Relaxed crystal structures

Ca2Be(N3)N2 (R-3m), relaxed in PBE:
{"group": "R-3m", "cell": {"a": 3.739, "c": 31.984}, "sites": [["Ca", "6c", 0, 0, 0.2578], ["Be", "3a", 0, 0, 0], ["N", "6c", 0, 0, 0.0477], ["N", "3b", 0, 0, 0.5], ["N", "6c", 0, 0, 0.463]]}

Ca5B2N4(N3)3 (R-3m), relaxed in PBE:
{"group": "R-3m", "cell": {"a": 3.758, "c": 76.921}, "sites": [["Ca", "6c", 0, 0, 0.7045], ["Ca", "6c", 0, 0, 0.0949], ["Ca", "3b", 0, 0, 0.5], ["B", "6c", 0, 0, 0.3997], ["N", "6c", 0, 0, 0.3822], ["N", "6c", 0, 0, 0.4172], ["N", "3a", 0, 0, 0], ["N", "6c", 0, 0, 0.0154], ["N", "6c", 0, 0, 0.8003], ["N", "6c", 0, 0, 0.7849], ["N", "6c", 0, 0, 0.8162]]}
